Relaxed structures from a DFT study of the reaction BH2* + H* → BH* + H2(g) (elimination from an adsorbed fragment; the group's H leaves with the other site's H) at neighbouring atoms of two dimers in one row (Ge-BH2 and Ge-H) on otherwise H-covered Si(001)-2×1

They can include metastable forms and reference structures, such as a clean host or a free molecule. Learned potentials proposed many of the starting structures, and made any amorphous part.

A slab (BGe2H49Si110), relaxed in r2SCAN+rVV10 with the first 64 atoms held:
162
Lattice="15.3748 0 0 0 15.3748 0 0 0 27.5" pbc="T T F"
H 1.922 0.789 6
H 5.766 0.789 6
H 9.609 0.789 6
H 13.453 0.789 6
H 1.922 3.055 6
H 5.766 3.055 6
H 9.609 3.055 6
H 13.453 3.055 6
H 1.922 4.633 6
H 5.766 4.633 6
H 9.609 4.633 6
H 13.453 4.633 6
H 1.922 6.899 6
H 5.766 6.899 6
H 9.609 6.899 6
H 13.453 6.899 6
H 1.922 8.476 6
H 5.766 8.476 6
H 9.609 8.476 6
H 13.453 8.476 6
H 1.922 10.742 6
H 5.766 10.742 6
H 9.609 10.742 6
H 13.453 10.742 6
H 1.922 12.32 6
H 5.766 12.32 6
H 9.609 12.32 6
H 13.453 12.32 6
H 1.922 14.586 6
H 5.766 14.586 6
H 9.609 14.586 6
H 13.453 14.586 6
Si 1.922 1.922 6.968
Si 5.766 1.922 6.968
Si 9.609 1.922 6.968
Si 13.453 1.922 6.968
Si 1.922 5.766 6.968
Si 5.766 5.766 6.968
Si 9.609 5.766 6.968
Si 13.453 5.766 6.968
Si 1.922 9.609 6.968
Si 5.766 9.609 6.968
Si 9.609 9.609 6.968
Si 13.453 9.609 6.968
Si 1.922 13.453 6.968
Si 5.766 13.453 6.968
Si 9.609 13.453 6.968
Si 13.453 13.453 6.968
Si 0 1.922 8.327
Si 3.844 1.922 8.327
Si 7.687 1.922 8.327
Si 11.531 1.922 8.327
Si 0 5.766 8.327
Si 3.844 5.766 8.327
Si 7.687 5.766 8.327
Si 11.531 5.766 8.327
Si 0 9.609 8.327
Si 3.844 9.609 8.327
Si 7.687 9.609 8.327
Si 11.531 9.609 8.327
Si 0 13.453 8.327
Si 3.844 13.453 8.327
Si 7.687 13.453 8.327
Si 11.531 13.453 8.327
Si 3.875 0.002 9.68
Si 7.656 0 9.681
Si 11.574 0.002 9.676
Si 15.347 0.001 9.682
Si 3.879 3.844 9.682
Si 7.658 3.844 9.683
Si 11.576 3.84 9.674
Si 15.351 3.842 9.681
Si 3.875 7.689 9.685
Si 7.655 7.689 9.688
Si 11.556 7.694 9.692
Si 15.341 7.688 9.684
Si 3.872 11.531 9.684
Si 7.654 11.528 9.69
Si 11.543 11.522 9.7
Si 15.337 11.531 9.684
Si 9.62 -0.001 10.941
Si 9.625 3.831 10.939
Si 1.924 0.001 10.958
Si 1.928 3.845 10.959
Si 1.921 7.689 10.959
Si 9.601 7.695 10.979
Si 1.917 11.532 10.958
Si 9.588 11.494 11.002
Si 5.762 0.008 11.116
Si 13.459 0.001 11.12
Si 5.767 3.849 11.123
Si 13.463 3.837 11.115
Si 5.764 7.698 11.128
Si 13.452 7.69 11.125
Si 5.76 11.534 11.124
Si 13.446 11.532 11.124
Si 9.637 5.748 12.248
Si 1.926 1.923 12.273
Si 9.618 1.916 12.263
Si 1.93 5.767 12.275
Si 1.915 9.611 12.276
Si 1.924 13.454 12.274
Si 9.621 13.458 12.255
Si 9.564 9.574 12.373
Si 5.766 1.927 12.523
Si 13.461 1.921 12.522
Si 5.757 5.774 12.522
Si 13.469 5.756 12.51
Si 5.753 9.62 12.536
Si 13.448 9.613 12.528
Si 5.756 13.465 12.514
Si 13.459 13.457 12.521
Si 7.815 5.73 13.702
Si 11.448 5.745 13.747
Si 7.8 13.522 13.715
Si 0.114 1.923 13.766
Si 3.737 1.924 13.768
Si 7.802 1.931 13.751
Si 11.429 1.917 13.757
Si 0.113 5.763 13.761
Si 3.735 5.772 13.779
Si 0.102 9.612 13.768
Si 3.723 9.61 13.772
Si 11.429 9.606 13.795
Si 0.111 13.455 13.766
Si 3.735 13.454 13.769
Si 11.43 13.461 13.757
Si 7.717 9.629 13.879
Si 0.72 0.001 14.986
Si 3.128 0.002 14.987
Si 8.409 0.026 14.975
Si 10.816 0.003 14.982
Si 0.72 3.844 14.986
Si 3.128 3.844 14.989
Si 8.416 3.842 14.965
Si 10.823 3.836 14.977
Si 0.705 7.686 14.982
Si 3.111 7.691 14.996
Si 10.918 7.654 15.008
Si 0.716 11.533 14.988
Si 3.125 11.533 14.991
Si 10.851 11.549 14.997
Ge 8.405 11.632 15.018
Ge 8.496 7.486 15.143
H 6.055 8.47 15.788
B 7.211 8.723 15.968
H 0.183 0.002 16.379
H 3.663 0.002 16.381
H 7.859 0.003 16.363
H 11.352 0.004 16.375
H 0.182 3.845 16.378
H 3.661 3.841 16.384
H 11.356 3.84 16.371
H 7.868 3.864 16.354
H 11.503 7.627 16.38
H 0.163 7.681 16.373
H 3.624 7.691 16.396
H 0.177 11.536 16.38
H 3.66 11.533 16.384
H 11.386 11.57 16.39
H 7.873 11.765 16.447
H 7.568 9.495 16.796

A slab (BGe2H47Si110), relaxed in r2SCAN+rVV10 with the first 64 atoms held:
160
Lattice="15.3748 0 0 0 15.3748 0 0 0 27.5" pbc="T T F"
H 1.922 0.789 6
H 5.766 0.789 6
H 9.609 0.789 6
H 13.453 0.789 6
H 1.922 3.055 6
H 5.766 3.055 6
H 9.609 3.055 6
H 13.453 3.055 6
H 1.922 4.633 6
H 5.766 4.633 6
H 9.609 4.633 6
H 13.453 4.633 6
H 1.922 6.899 6
H 5.766 6.899 6
H 9.609 6.899 6
H 13.453 6.899 6
H 1.922 8.476 6
H 5.766 8.476 6
H 9.609 8.476 6
H 13.453 8.476 6
H 1.922 10.742 6
H 5.766 10.742 6
H 9.609 10.742 6
H 13.453 10.742 6
H 1.922 12.32 6
H 5.766 12.32 6
H 9.609 12.32 6
H 13.453 12.32 6
H 1.922 14.586 6
H 5.766 14.586 6
H 9.609 14.586 6
H 13.453 14.586 6
Si 1.922 1.922 6.968
Si 5.766 1.922 6.968
Si 9.609 1.922 6.968
Si 13.453 1.922 6.968
Si 1.922 5.766 6.968
Si 5.766 5.766 6.968
Si 9.609 5.766 6.968
Si 13.453 5.766 6.968
Si 1.922 9.609 6.968
Si 5.766 9.609 6.968
Si 9.609 9.609 6.968
Si 13.453 9.609 6.968
Si 1.922 13.453 6.968
Si 5.766 13.453 6.968
Si 9.609 13.453 6.968
Si 13.453 13.453 6.968
Si 0 1.922 8.327
Si 3.844 1.922 8.327
Si 7.687 1.922 8.327
Si 11.531 1.922 8.327
Si 0 5.766 8.327
Si 3.844 5.766 8.327
Si 7.687 5.766 8.327
Si 11.531 5.766 8.327
Si 0 9.609 8.327
Si 3.844 9.609 8.327
Si 7.687 9.609 8.327
Si 11.531 9.609 8.327
Si 0 13.453 8.327
Si 3.844 13.453 8.327
Si 7.687 13.453 8.327
Si 11.531 13.453 8.327
Si 7.657 0 9.688
Si 11.564 0.002 9.684
Si 15.342 0 9.684
Si 3.851 3.837 9.666
Si 7.652 3.844 9.682
Si 15.331 3.844 9.682
Si 11.545 3.851 9.694
Si 3.878 7.688 9.687
Si 7.655 7.687 9.685
Si 11.563 7.685 9.688
Si 15.344 7.688 9.683
Si 3.889 11.529 9.685
Si 7.662 11.53 9.689
Si 11.574 11.534 9.68
Si 15.355 11.534 9.68
Si 3.881 15.373 9.687
Si 1.908 3.838 10.958
Si 9.589 3.874 10.99
Si 1.923 7.688 10.957
Si 9.606 7.718 10.966
Si 1.933 11.532 10.957
Si 9.624 11.554 10.954
Si 1.924 15.369 10.956
Si 9.612 15.373 10.962
Si 13.454 0 11.124
Si 5.739 3.798 11.082
Si 13.443 3.842 11.126
Si 5.772 7.688 11.131
Si 13.455 7.694 11.125
Si 5.774 11.524 11.135
Si 13.468 11.55 11.113
Si 5.77 15.348 11.133
Si 1.916 1.915 12.271
Si 9.607 1.928 12.272
Si 1.905 5.762 12.268
Si 9.598 5.822 12.316
Si 1.94 9.61 12.274
Si 9.638 9.637 12.277
Si 1.931 13.449 12.277
Si 9.603 13.458 12.292
Si 5.752 1.903 12.518
Si 13.45 1.921 12.527
Si 5.69 5.712 12.452
Si 13.454 5.765 12.522
Si 13.482 9.631 12.502
Si 13.448 13.46 12.53
Si 5.793 9.604 12.553
Si 5.801 13.435 12.552
Si 7.69 5.619 13.705
Si 11.469 9.707 13.747
Si 0.105 1.914 13.767
Si 3.727 1.912 13.765
Si 7.786 1.859 13.75
Si 11.417 1.917 13.768
Si 0.103 5.763 13.772
Si 3.711 5.753 13.762
Si 11.429 5.771 13.78
Si 0.123 9.617 13.758
Si 3.75 9.612 13.775
Si 7.841 9.834 13.763
Si 7.824 13.348 13.81
Si 0.113 13.45 13.761
Si 3.749 13.444 13.764
Si 11.42 13.444 13.773
Si 0.71 3.836 14.988
Si 3.118 3.832 14.987
Si 8.413 3.756 14.991
Si 10.816 3.839 14.992
Si 0.719 7.691 14.978
Si 3.13 7.685 14.981
Si 11.017 7.762 14.965
Si 0.726 11.534 14.987
Si 3.133 11.532 14.994
Si 10.777 11.56 15.03
Si 8.394 15.318 14.976
Si 0.719 15.367 14.986
Si 3.128 15.363 14.985
Si 10.805 15.369 14.984
Ge 8.61 7.984 15.092
B 7.304 6.602 15.415
Ge 8.289 11.564 15.458
H 6.333 6.367 16.054
H 11.511 11.538 16.334
H 3.663 -0.001 16.379
H 11.342 0.016 16.376
H 0.177 3.84 16.383
H 3.663 3.847 16.377
H 7.854 3.811 16.375
H 11.33 3.846 16.393
H 0.189 7.693 16.374
H 3.657 7.662 16.377
H 11.513 7.738 16.372
H 0.184 11.525 16.378
H 3.667 11.533 16.387
H 0.185 15.369 16.38
H 7.867 15.367 16.373

A slab (BGe2H47Si110), relaxed in r2SCAN+rVV10 with the first 64 atoms held:
160
Lattice="15.3748 0 0 0 15.3748 0 0 0 27.5" pbc="T T F"
H 1.922 0.789 6
H 5.766 0.789 6
H 9.609 0.789 6
H 13.453 0.789 6
H 1.922 3.055 6
H 5.766 3.055 6
H 9.609 3.055 6
H 13.453 3.055 6
H 1.922 4.633 6
H 5.766 4.633 6
H 9.609 4.633 6
H 13.453 4.633 6
H 1.922 6.899 6
H 5.766 6.899 6
H 9.609 6.899 6
H 13.453 6.899 6
H 1.922 8.476 6
H 5.766 8.476 6
H 9.609 8.476 6
H 13.453 8.476 6
H 1.922 10.742 6
H 5.766 10.742 6
H 9.609 10.742 6
H 13.453 10.742 6
H 1.922 12.32 6
H 5.766 12.32 6
H 9.609 12.32 6
H 13.453 12.32 6
H 1.922 14.586 6
H 5.766 14.586 6
H 9.609 14.586 6
H 13.453 14.586 6
Si 1.922 1.922 6.968
Si 5.766 1.922 6.968
Si 9.609 1.922 6.968
Si 13.453 1.922 6.968
Si 1.922 5.766 6.968
Si 5.766 5.766 6.968
Si 9.609 5.766 6.968
Si 13.453 5.766 6.968
Si 1.922 9.609 6.968
Si 5.766 9.609 6.968
Si 9.609 9.609 6.968
Si 13.453 9.609 6.968
Si 1.922 13.453 6.968
Si 5.766 13.453 6.968
Si 9.609 13.453 6.968
Si 13.453 13.453 6.968
Si 0 1.922 8.327
Si 3.844 1.922 8.327
Si 7.687 1.922 8.327
Si 11.531 1.922 8.327
Si 0 5.766 8.327
Si 3.844 5.766 8.327
Si 7.687 5.766 8.327
Si 11.531 5.766 8.327
Si 0 9.609 8.327
Si 3.844 9.609 8.327
Si 7.687 9.609 8.327
Si 11.531 9.609 8.327
Si 0 13.453 8.327
Si 3.844 13.453 8.327
Si 7.687 13.453 8.327
Si 11.531 13.453 8.327
Si 15.339 0 9.685
Si 3.882 3.847 9.692
Si 7.655 3.846 9.692
Si 11.549 3.849 9.698
Si 15.339 3.843 9.685
Si 3.865 7.679 9.669
Si 7.661 7.686 9.68
Si 11.573 7.68 9.677
Si 15.347 7.684 9.679
Si 3.865 11.54 9.669
Si 7.661 11.532 9.68
Si 11.573 11.538 9.677
Si 15.347 11.534 9.679
Si 3.882 15.371 9.692
Si 7.655 15.372 9.692
Si 11.549 15.369 9.698
Si 9.622 7.675 10.949
Si 9.622 11.543 10.949
Si 1.921 0.001 10.958
Si 1.921 3.843 10.958
Si 9.594 3.862 10.994
Si 1.922 7.685 10.957
Si 1.923 11.534 10.957
Si 9.594 15.356 10.994
Si 13.449 0.001 11.128
Si 13.449 3.842 11.128
Si 5.775 3.852 11.145
Si 5.751 7.664 11.09
Si 13.463 7.679 11.115
Si 13.463 11.54 11.115
Si 5.751 11.554 11.09
Si 5.775 15.366 11.146
Si 9.703 9.609 12.231
Si 1.919 1.922 12.275
Si 9.599 1.922 12.288
Si 1.918 5.764 12.274
Si 9.579 5.797 12.328
Si 1.941 9.609 12.269
Si 9.579 13.421 12.328
Si 1.918 13.454 12.273
Si 5.715 9.609 12.417
Si 5.767 1.922 12.538
Si 13.445 1.922 12.534
Si 13.45 5.764 12.528
Si 13.501 9.609 12.493
Si 13.45 13.454 12.528
Si 5.771 5.786 12.555
Si 5.771 13.432 12.555
Si 7.783 9.609 13.499
Si 11.495 9.609 13.732
Si 0.105 1.922 13.769
Si 3.731 1.922 13.77
Si 7.793 1.922 13.787
Si 11.412 1.922 13.78
Si 0.108 5.767 13.769
Si 3.729 5.767 13.768
Si 11.424 5.77 13.781
Si 0.132 9.609 13.759
Si 3.753 9.609 13.762
Si 11.424 13.449 13.781
Si 0.108 13.452 13.769
Si 3.729 13.452 13.767
Si 7.775 5.846 13.867
Si 7.775 13.372 13.867
Si 0.715 0 14.988
Si 3.124 -0.001 14.989
Si 0.715 3.844 14.988
Si 3.124 3.844 14.989
Si 10.805 3.849 15
Si 8.393 3.861 15.014
Si 0.727 7.69 14.984
Si 3.136 7.691 14.985
Si 10.893 7.723 14.977
Si 0.727 11.529 14.984
Si 3.136 11.528 14.985
Si 10.893 11.496 14.977
Si 8.393 15.358 15.014
Si 10.805 15.37 15
Ge 8.461 7.821 15.163
Ge 8.461 11.397 15.162
B 7.542 9.609 15.575
H 6.363 9.609 15.771
H 7.884 0.026 16.417
H 11.345 -0.001 16.392
H 0.181 3.845 16.382
H 3.66 3.846 16.382
H 7.884 3.817 16.417
H 11.345 3.846 16.392
H 0.19 7.7 16.377
H 3.674 7.694 16.377
H 11.473 7.745 16.353
H 0.189 11.518 16.377
H 3.673 11.526 16.377
H 11.473 11.475 16.353
H 0.18 15.373 16.382
H 3.659 15.373 16.382
